Relaxed surfaces of Th2SeTe3 (P21/m)

Miller indices refer to the conventional cell with roughly a = 8.0 Å, b = 4.6 Å, c = 9.6 Å, beta = 90.3°. A slab's termination, or an adsorbate's site, needn't be the most stable one. Unless it was free, the lattice is the bulk crystal's, which may come from another functional.

A (100) slab (4 Se, 12 Te and 8 Th atoms), relaxed in r2SCAN+rVV10:
24
Lattice="4.5794 0 0 0 9.5585 0 0 0 31.3678" pbc="T T F"
Te 1.145 3.13 8.031
Te 1.145 8.731 8.356
Th 3.435 1.298 9.426
Th 1.145 5.885 9.94
Se 3.435 4.2 10.495
Te 3.435 7.981 11.291
Te 1.145 1.538 11.854
Se 1.145 5.4 12.819
Th 3.435 3.645 13.427
Th 1.145 8.244 13.732
Te 3.435 0.702 14.504
Te 3.435 6.326 15.41
Te 1.145 3.29 15.958
Te 1.145 8.914 16.863
Th 3.435 1.372 17.635
Th 1.145 5.971 17.941
Se 3.435 4.216 18.549
Te 3.435 8.077 19.514
Te 1.145 1.635 20.077
Se 1.145 5.415 20.873
Th 3.435 3.731 21.428
Th 1.145 8.317 21.942
Te 3.435 0.885 23.012
Te 3.435 6.486 23.336

A (101) slab (4 Se, 12 Te and 8 Th atoms), relaxed in r2SCAN+rVV10:
24
Lattice="4.5794 0 0 0 12.6032 0 0 0 26.3033" pbc="T T F"
Te 3.435 5.538 7.59
Te 1.145 0.241 8.193
Te 3.435 9.411 8.243
Th 1.145 3.383 8.393
Th 1.145 7.63 9.393
Se 3.435 2.495 9.831
Th 3.435 12.243 10.445
Se 1.145 4.929 10.752
Te 1.145 10.205 11.157
Te 3.435 7.27 11.886
Th 3.435 3.919 12.4
Te 1.145 1.364 12.458
Te 3.435 11.239 13.846
Th 1.145 8.684 13.903
Te 1.145 5.333 14.417
Te 3.435 2.398 15.147
Se 3.435 7.674 15.551
Th 1.145 0.36 15.858
Se 1.145 10.108 16.473
Th 3.435 4.973 16.91
Th 3.435 9.22 17.91
Te 1.145 3.193 18.06
Te 3.435 12.362 18.11
Te 1.145 7.065 18.713

A (102) slab (6 Se, 18 Te and 12 Th atoms), relaxed in r2SCAN+rVV10:
36
Lattice="4.5794 0 0 0 18.9493 0 0 0 27.8406" pbc="T T F"
Se 1.145 15.844 7.812
Te 3.435 0.068 8.342
Te 3.435 7.715 8.341
Te 3.435 3.882 8.953
Th 3.435 16.051 9.383
Te 1.145 12.594 9.477
Th 3.435 10.578 9.806
Th 1.145 1.541 10.009
Th 1.145 6.037 9.96
Te 1.145 8.944 11.045
Te 1.145 17.48 11.32
Se 3.435 1.203 11.938
Se 1.145 3.804 11.945
Te 3.435 6.492 12.461
Te 3.435 14.683 12.473
Te 3.435 10.999 13.048
Th 3.435 3.51 13.736
Th 3.435 17.733 13.681
Th 1.145 8.405 14.104
Th 1.145 13.131 14.16
Te 1.145 0.916 14.793
Te 1.145 5.423 15.379
Te 1.145 16.181 15.368
Se 3.435 8.11 15.895
Se 1.145 10.711 15.903
Te 3.435 13.384 16.521
Te 3.435 2.971 16.796
Th 3.435 10.373 17.832
Th 3.435 5.878 17.881
Th 1.145 1.337 18.034
Te 3.435 18.27 18.364
Th 1.145 14.813 18.458
Te 1.145 8.033 18.888
Te 1.145 4.2 19.499
Te 1.145 11.847 19.499
Se 3.435 15.02 20.029

A (011) slab (6 Se, 18 Te and 12 Th atoms), relaxed in r2SCAN+rVV10:
36
Lattice="8.1473 0 0 -0.0673 10.5986 0 0 0 27.3093" pbc="T T F"
Te 0.604 0.241 7.848
Te 3.439 5.592 7.916
Te 5.407 2.445 8.404
Se 6.842 7.645 8.606
Th 2.314 2.773 9.203
Th 1.56 7.867 9.213
Th 6.348 10.304 9.852
Th 5.928 5.147 9.979
Te 3.176 10.472 10.065
Se 0.791 5.203 10.183
Te 8.073 1.985 11.36
Te 4.07 7.226 11.408
Te 3.766 3.468 11.941
Te 0.204 8.736 11.969
Te 5.35 0.184 12.834
Se 6.853 5.42 12.837
Th 1.656 5.767 13.075
Th 2.234 0.659 13.155
Th 6.424 2.853 14.234
Th 5.846 7.961 14.154
Se 1.227 3.2 14.473
Te 2.73 8.436 14.476
Te 7.809 10.483 15.34
Te 4.314 5.152 15.368
Te 4.01 1.394 15.901
Te 0.008 6.635 15.949
Se 7.289 3.417 17.127
Te 4.837 8.747 17.245
Th 2.152 3.473 17.33
Th 1.665 8.915 17.457
Th 6.52 0.753 18.097
Th 5.766 5.847 18.106
Se 1.238 0.975 18.703
Te 2.673 6.175 18.906
Te 4.641 3.028 19.393
Te 7.476 8.379 19.461
